Relaxed point defects in VMg4O5 (I4/m)

Each is one defect in a periodic cell, named by the atoms that it adds and removes. Nearby atoms may have rearranged, and its site needn't be the most stable one. Unless it was free, the lattice is the bulk crystal's, which may come from another functional.

One interstitial H atom (HMg16O20V4, net moment 1 μB), relaxed in r2SCAN+U with the lattice free:
41
Lattice="-0.0216 -6.7195 4.242 -6.7144 -0.0053 4.2677 -6.694 -0.0176 -4.2357" pbc="T T T"
Mg -6.031 -2.016 -2.114
Mg -8.71 -0.67 -2.116
V -6.728 -6.731 0.012
Mg -5.366 -4.055 0.035
Mg -8.049 -2.692 0.028
O -6.023 -2.066 0.029
Mg -10.766 -1.347 0.041
Mg -4.038 -1.346 0.026
O -8.755 -0.733 0.01
O -2.073 -0.661 -0.018
V -6.712 -0.012 0.025
O -7.343 -4.697 0.096
O -3.348 -3.373 0.091
O -10.224 -3.308 0.114
O -2.762 -5.521 2.012
O -1.287 -2.53 2.016
O -6.713 -6.702 2.145
Mg -4.723 -6.066 2.132
O -9.392 -5.424 2.149
O -8.029 -2.683 2.148
O -4.027 -1.368 2.146
Mg -8.746 -0.704 2.137
Mg -7.387 -4.709 2.161
O -12.143 -4.072 2.181
O -5.338 -4.047 2.165
V -10.093 -3.374 2.192
V -3.279 -3.405 2.212
Mg -6.03 -2.029 2.15
O -10.784 -1.339 2.178
H -2.138 -3.97 3.104
O -11.399 -6.056 4.249
O -6.052 -2.038 4.247
O -4.687 -6.029 4.281
Mg -9.41 -5.417 4.255
Mg -2.712 -5.376 4.264
O -7.421 -4.673 4.271
Mg -5.418 -4.032 4.29
Mg -8.057 -2.659 4.257
O -6.742 -6.726 6.388
Mg -4.732 -6.044 6.39
Mg -7.416 -4.712 6.391
